Relaxed structures: I4mm Pb2ZrTiO6(110) [perovskite (100)] on P-4m2 InGaP2(001) [zincblende (100)]

1 cell of Pb2ZrTiO6(110) on 2 of InGaP2(001), with [1-1-1] along [110]; the film is strained by −0.8% and −3.8% in the plane and +2.9% along its normal. The learned potential PET-MAD placed the film on the substrate, for up to three pairs of terminations. DFT then relaxed up to 6 Å on each side of the interface, with the rest of the substrate held and the rest of the film rigid, and the same atoms of each slab alone.

The interface (8 Ga, 8 In, 30 O, 16 P, 10 Pb, 5 Ti and 5 Zr atoms), relaxed in r2SCAN+rVV10:
82
Lattice="3.9847 3.9847 0 -3.9847 3.9847 0 0 0 56" pbc="T T F"
P -1.991 3.791 7.143
P 1.992 4.178 7.143
Ga -1.991 5.976 7.057
In -0.001 3.982 8.784
In -0.001 7.968 8.782
P -0.002 1.989 10.342
P 0.003 5.975 10.342
Ga -1.992 1.992 11.639
Ga 1.992 1.992 11.639
P -1.992 3.985 12.946
P 1.992 3.985 12.946
In 0 0 14.494
In 0 3.985 14.494
P 0 1.992 16.042
P 0 5.977 16.042
Ga -1.992 1.992 17.349
Ga 1.992 1.992 17.349
P -1.992 3.985 18.655
P 1.992 3.985 18.655
In 0 0 20.203
In 0 3.985 20.203
P 0 1.992 21.751
P 0 5.977 21.751
Ga -1.992 1.992 23.058
Ga 1.992 1.992 23.058
P -1.989 3.976 24.339
P 1.996 3.993 24.341
In 0.006 0.015 25.929
In 0.004 3.963 25.927
P -0.162 5.972 27.439
P 0.217 1.989 27.478
Ga -1.96 2.015 28.159
O -2.034 2.204 29.958
O -0.012 4.006 30.372
O 3.728 4.168 30.39
Zr -0.153 6.113 30.42
Ti -0.02 2.128 30.536
O 1.814 1.988 30.596
O -0.377 2.102 32.346
Pb 1.933 4.165 32.404
O 0.13 6.017 32.397
Pb -2.027 4.141 32.517
O 1.96 2.287 34.206
O -3.816 3.99 34.367
O -0.438 4.122 34.41
Zr -0.053 2.118 34.487
O 1.83 5.701 34.507
Ti -0.026 6.095 34.478
O -0.17 6.037 36.39
O -0.153 2.022 36.502
Pb -1.912 4.213 36.696
Pb 2.087 4.265 36.696
O -2.028 2.077 38.418
O -0.116 4.016 38.423
O 1.828 1.959 38.452
O 3.762 4.144 38.453
Zr -0.046 6.128 38.641
Ti -0.051 2.148 38.656
O -0.17 2.053 40.523
O -0.153 6.007 40.635
Pb 2.072 4.213 40.829
Pb -1.897 4.265 40.829
O 1.956 2.077 42.551
O 3.869 4.016 42.556
O -0.223 4.144 42.586
O 1.828 5.944 42.585
Zr -0.046 2.143 42.774
Ti -0.051 6.132 42.789
O -0.266 6.137 44.714
O -0.009 1.83 44.823
Pb -1.993 4.247 44.824
Pb 2.08 4.22 44.841
O -2.048 2.403 46.564
O 0.233 3.975 46.565
Zr -0.027 6.107 46.839
Ti -0.05 2.179 46.85
O 3.381 4.096 47.001
O -2.156 5.56 46.979
O -0.466 2.302 48.714
O 0.136 5.572 48.825
Pb -1.715 4.25 48.967
Pb 2.176 4.443 48.994

The strained slab of I4mm Pb2ZrTiO6(110) [perovskite (100)] alone (30 O, 10 Pb, 5 Ti and 5 Zr atoms), relaxed in r2SCAN+rVV10:
50
Lattice="3.9847 3.9847 0 -3.9847 3.9847 0 0 0 32" pbc="T T F"
O -1.986 2.072 6.581
O -0.071 3.996 6.644
O -0.092 0.166 6.776
O 1.842 2.069 6.838
Zr -0.037 6.075 6.832
Ti -0.098 2.119 6.927
O -0.248 2.144 8.758
Pb 1.986 4.128 8.806
O 0.026 5.94 8.807
Pb -1.997 4.208 8.869
O 1.961 2.316 10.651
O -3.817 3.986 10.741
Zr -0.052 2.128 10.892
O -0.466 4.123 10.861
O 1.83 5.685 10.882
Ti -0.022 6.091 10.89
O -0.16 6.038 12.799
O -0.143 2.023 12.911
Pb -1.902 4.213 13.105
Pb 2.098 4.265 13.105
O -2.018 2.078 14.827
O -0.106 4.017 14.832
O 1.838 1.959 14.86
O 3.772 4.144 14.862
Zr -0.035 6.128 15.05
Ti -0.04 2.148 15.065
O -0.16 2.053 16.932
O -0.143 6.008 17.044
Pb 2.083 4.213 17.238
Pb -1.887 4.265 17.238
O 1.967 2.077 18.96
O 3.879 4.017 18.965
O -0.212 4.144 18.995
O 1.838 5.944 18.993
Zr -0.035 2.144 19.183
Ti -0.04 6.133 19.198
O -0.256 6.137 21.122
O 0.001 1.83 21.232
Pb -1.982 4.247 21.233
Pb 2.09 4.221 21.25
O -2.038 2.403 22.973
O 0.243 3.975 22.974
Zr -0.017 6.107 23.248
Ti -0.039 2.179 23.259
O 3.391 4.096 23.41
O -2.146 5.561 23.387
O -0.455 2.303 25.123
O 0.146 5.572 25.234
Pb -1.705 4.251 25.376
Pb 2.186 4.443 25.402

The interface (8 Ga, 8 In, 30 O, 16 P, 10 Pb, 5 Ti and 5 Zr atoms), relaxed in r2SCAN+rVV10:
82
Lattice="3.9847 3.9847 0 -3.9847 3.9847 0 0 0 56" pbc="T T F"
Ga -1.991 5.976 7.132
P -1.991 3.791 7.218
P 1.992 4.178 7.218
In -0.001 3.982 8.858
In -0.001 7.968 8.856
P -0.002 1.989 10.417
P 0.003 5.975 10.417
Ga -1.992 1.992 11.714
Ga 1.992 1.992 11.714
P -1.992 3.985 13.021
P 1.992 3.985 13.021
In 0 0 14.569
In 0 3.985 14.569
P 0 1.992 16.117
P 0 5.977 16.117
Ga -1.992 1.992 17.423
Ga 1.992 1.992 17.423
P -1.992 3.985 18.73
P 1.992 3.985 18.73
In 0 0 20.278
In 0 3.985 20.278
P 0 1.992 21.826
P 0 5.977 21.826
Ga -1.992 1.992 23.133
Ga 1.992 1.992 23.133
P -1.994 3.983 24.424
P 1.992 3.986 24.419
In -0.006 0.009 26.004
In 0.003 3.995 26.001
P 0.141 1.999 27.569
P -0.152 5.982 27.561
Ga -1.999 2.056 28.411
O -2.04 2.31 30.226
Pb -3.699 4.234 30.516
Pb -0.021 4.151 30.508
O -1.837 5.587 30.571
O 0.089 2.328 32.199
O 2.379 3.902 32.272
O 0.007 5.5 32.435
Ti -1.893 6.037 32.419
Zr -1.922 2.014 32.505
O -2.451 3.977 32.49
O -2.044 5.913 34.384
O 2.053 5.88 34.49
Pb -3.781 4.104 34.589
Pb 0.186 4.101 34.629
O -0.008 1.838 36.425
O -1.952 3.895 36.397
O 1.926 4.022 36.427
O 0.12 5.941 36.392
Ti -1.887 2.026 36.63
Zr -1.882 6.007 36.615
O 1.978 5.916 38.497
O -1.989 5.886 38.609
Pb -3.733 4.144 38.803
Pb 0.236 4.092 38.803
O 0.12 1.956 40.525
O 2.033 3.895 40.53
O -2.059 4.022 40.56
O -0.008 5.822 40.559
Zr -1.882 2.022 40.748
Ti -1.887 6.011 40.763
O -2.006 5.916 42.63
O 1.996 5.886 42.742
Pb -3.749 4.092 42.936
Pb 0.251 4.144 42.936
O 0.001 1.816 44.741
O -1.855 3.915 44.666
O 0.13 6.056 44.671
Ti -1.869 2.037 44.781
O 1.865 4.038 44.773
Zr -1.87 6.003 44.758
O -1.975 2.016 46.796
O -1.922 5.947 46.846
Pb 0.28 4.032 46.981
Pb -3.833 4.093 47.068
Ti -1.845 5.99 48.683
O 0.147 2.014 48.814
Zr -1.877 2.059 48.788
O 2.053 3.949 48.772
O -1.958 4.089 48.888
O 0.01 5.997 48.896

The strained slab of I4mm Pb2ZrTiO6(110) [perovskite (100)] alone (30 O, 10 Pb, 5 Ti and 5 Zr atoms), relaxed in r2SCAN+rVV10:
50
Lattice="3.9847 3.9847 0 -3.9847 3.9847 0 0 0 32" pbc="T T F"
Pb -3.594 4.133 6.821
Pb 0.159 4.326 6.796
O 1.611 6.129 6.773
O -1.756 5.622 6.886
O 0.143 2.358 8.584
O 2.465 3.891 8.624
Zr -1.847 2.03 8.792
O -2.455 4.004 8.85
Ti -1.866 6.034 8.766
O 0.003 5.428 8.876
O -2.038 5.929 10.746
O 2.019 5.862 10.847
Pb -3.749 4.108 10.907
Pb 0.222 4.148 10.93
O -1.955 3.897 12.744
O 0.117 5.942 12.738
O -0.011 1.839 12.772
O 1.923 4.024 12.773
Ti -1.89 2.028 12.976
Zr -1.885 6.008 12.961
O 1.975 5.918 14.843
O -1.992 5.887 14.956
Pb -3.736 4.145 15.15
Pb 0.233 4.093 15.15
O 0.117 1.957 16.872
O 2.03 3.897 16.877
O -2.062 4.024 16.906
O -0.011 5.824 16.905
Zr -1.885 2.024 17.094
Ti -1.89 6.012 17.109
O -2.009 5.918 18.977
O 1.993 5.887 19.089
Pb -3.752 4.093 19.283
Pb 0.248 4.145 19.283
O -1.858 3.917 21.012
O 0.127 6.057 21.018
O -0.002 1.817 21.087
Ti -1.871 2.039 21.128
O 1.862 4.04 21.119
Zr -1.873 6.005 21.105
O -1.978 2.017 23.142
O -1.925 5.949 23.192
Pb 0.277 4.033 23.327
Pb -3.836 4.094 23.414
Ti -1.848 5.991 25.029
Zr -1.88 2.061 25.135
O 2.05 3.95 25.119
O 0.144 2.016 25.161
O -1.961 4.09 25.234
O 0.007 5.998 25.243
